Relaxed structures: P63/mmc PtSb(10-11) on Fm-3m MgO(100)

1 cell of PtSb(10-11) on 3 of MgO(100), with [1-210] along [001]; the film is strained by +0.6% and −4.8% in the plane and +3.9% along its normal. The learned potential PET-MAD placed the film on the substrate, for up to three pairs of terminations. DFT then relaxed up to 6 Å on each side of the interface, with the rest of the substrate held and the rest of the film rigid, and the same atoms of each slab alone.

The interface (27 Mg, 27 O, 8 Pt and 8 Sb atoms), relaxed in r2SCAN+rVV10:
70
Lattice="2.9591 2.9591 0 -5.9181 2.9591 0 0 0 43.2" pbc="T T F"
O -1.482 1.479 6.687
O 1.477 1.479 6.687
Mg -2.962 2.959 6.703
Mg -0.003 2.959 6.703
Mg 2.956 2.959 6.703
O -1.482 4.438 6.687
Mg -1.482 1.479 8.791
Mg 1.477 1.479 8.791
O -2.962 2.958 8.81
O -0.003 2.958 8.81
O 2.956 2.958 8.81
Mg -1.482 4.439 8.791
O -1.481 1.479 10.903
O 1.478 1.479 10.903
Mg -2.961 2.959 10.886
Mg -0.002 2.959 10.886
Mg 2.957 2.959 10.886
O -1.481 4.438 10.903
O 0 0 12.986
Mg -1.479 1.48 12.986
Mg 1.48 1.48 12.986
O -2.959 2.959 12.986
O 0 2.959 12.986
Mg -1.479 4.439 12.986
Mg 0 0 15.078
O -1.479 1.48 15.078
O 1.48 1.48 15.078
Mg -2.959 2.959 15.078
Mg 0 2.959 15.078
O -1.479 4.439 15.078
O 0 0 17.171
Mg -1.479 1.48 17.171
Mg 1.48 1.48 17.171
O -2.959 2.959 17.171
O 0 2.959 17.171
Mg -1.479 4.439 17.171
Mg -0.003 0.003 19.271
O -1.481 1.481 19.272
O 1.479 1.48 19.271
Mg -2.96 2.96 19.268
Mg 0.001 2.958 19.272
O -1.481 4.44 19.268
Mg -1.48 4.439 21.349
Mg -1.483 1.483 21.383
Mg 1.477 1.482 21.377
O -2.961 2.961 21.376
O -0.008 2.967 21.375
O -2.956 5.915 21.37
Mg -0.031 0.03 23.478
O -1.489 1.49 23.477
Mg 0.027 2.932 23.505
Mg -2.964 2.964 23.48
O -4.437 4.437 23.452
O -1.476 4.433 23.479
Pt -1.569 4.558 25.727
Sb -0.252 0.263 26.887
Sb -2.661 2.68 27.186
Pt 0.04 2.925 27.242
Pt -4.241 4.28 28.679
Sb 0.031 2.943 29.999
Pt -2.649 2.653 30.128
Sb -2.385 5.363 30.42
Pt -1.088 1.125 31.746
Sb -2.719 2.754 33.103
Pt -2.463 5.46 33.327
Sb 0.77 2.227 33.508
Pt -0.876 3.862 34.868
Pt 0.814 2.173 36.175
Sb -2.514 5.502 36.2
Sb -1.896 1.925 36.621

The strained slab of P63/mmc PtSb(10-11) alone (8 Pt and 8 Sb atoms), relaxed in r2SCAN+rVV10:
16
Lattice="2.9591 2.9591 0 -5.9181 2.9591 0 0 0 24" pbc="T T F"
Pt -1.661 4.627 6.547
Sb -0.355 0.35 7.544
Sb -2.735 2.739 7.905
Pt -0.037 2.983 8.026
Pt -4.292 4.322 9.404
Sb -0.027 3.013 10.749
Pt -2.724 2.749 10.967
Sb -2.457 5.443 11.138
Pt -1.14 1.176 12.503
Sb -2.771 2.805 13.861
Pt -2.515 5.512 14.085
Sb 0.718 2.278 14.266
Pt -0.928 3.914 15.626
Pt 0.762 2.224 16.933
Sb -2.565 5.553 16.958
Sb -1.948 1.976 17.379

The interface (27 Mg, 27 O, 8 Pt and 8 Sb atoms), relaxed in r2SCAN+rVV10:
70
Lattice="2.9591 2.9591 0 -5.9181 2.9591 0 0 0 44.8" pbc="T T F"
O -1.482 1.479 7.183
O 1.477 1.479 7.183
Mg -2.962 2.959 7.199
Mg -0.003 2.959 7.199
Mg 2.956 2.959 7.199
O -1.482 4.438 7.183
Mg -1.482 1.479 9.287
Mg 1.477 1.479 9.287
O -2.962 2.958 9.306
O -0.003 2.958 9.306
O 2.956 2.958 9.306
Mg -1.482 4.439 9.287
O -1.481 1.479 11.399
O 1.478 1.479 11.399
Mg -2.961 2.959 11.382
Mg -0.002 2.959 11.382
Mg 2.957 2.959 11.382
O -1.481 4.438 11.399
O 0 0 13.482
Mg -1.479 1.48 13.482
Mg 1.48 1.48 13.482
O -2.959 2.959 13.482
O 0 2.959 13.482
Mg -1.479 4.439 13.482
Mg 0 0 15.574
O -1.479 1.48 15.574
O 1.48 1.48 15.574
Mg -2.959 2.959 15.574
Mg 0 2.959 15.574
O -1.479 4.439 15.574
O 0 0 17.667
Mg -1.479 1.48 17.667
Mg 1.48 1.48 17.667
O -2.959 2.959 17.667
O 0 2.959 17.667
Mg -1.479 4.439 17.667
Mg -0.001 0.001 19.765
O -1.481 1.481 19.766
O 1.478 1.481 19.766
Mg -2.96 2.961 19.767
Mg -0.001 2.961 19.765
O -1.481 4.44 19.767
O -0.003 0.003 21.862
Mg -1.485 1.485 21.867
Mg 1.479 1.48 21.867
O -2.961 2.961 21.868
O -0.003 2.962 21.862
Mg -1.482 4.441 21.872
Mg -0.008 0.008 23.948
Mg 0.004 2.956 23.945
O -1.484 1.485 23.986
O 1.476 1.483 23.973
Mg -2.966 2.966 23.98
O -1.485 4.444 23.99
Sb -0.342 3.326 27.04
Sb -2.666 5.637 27.243
Pt -3.033 3.039 27.554
Pt -1.266 1.333 28.737
Pt -2.601 5.584 30.142
Sb -2.875 2.908 30.189
Sb 0.613 2.39 30.456
Pt -1.064 4.064 31.87
Sb -2.696 5.722 33.176
Pt 0.537 2.489 33.394
Sb -2.163 2.23 33.637
Pt -3.812 3.874 34.981
Sb 0.489 2.545 36.316
Pt -2.204 2.285 36.437
Sb -1.84 4.879 36.884
Pt -0.547 0.622 37.737

The strained slab of P63/mmc PtSb(10-11) alone (8 Pt and 8 Sb atoms), relaxed in r2SCAN+rVV10:
16
Lattice="2.9591 2.9591 0 -5.9181 2.9591 0 0 0 24" pbc="T T F"
Sb -0.358 3.359 6.643
Sb -2.682 5.668 6.955
Pt -3.053 3.078 7.165
Pt -1.311 1.385 8.375
Sb -2.929 2.97 9.812
Pt -2.653 5.647 9.817
Sb 0.559 2.45 10.1
Pt -1.106 4.111 11.506
Sb -2.749 5.768 12.815
Pt 0.484 2.535 13.033
Sb -2.216 2.276 13.276
Pt -3.865 3.92 14.62
Sb 0.436 2.591 15.955
Pt -2.257 2.331 16.076
Sb -1.893 4.925 16.524
Pt -0.601 0.668 17.377
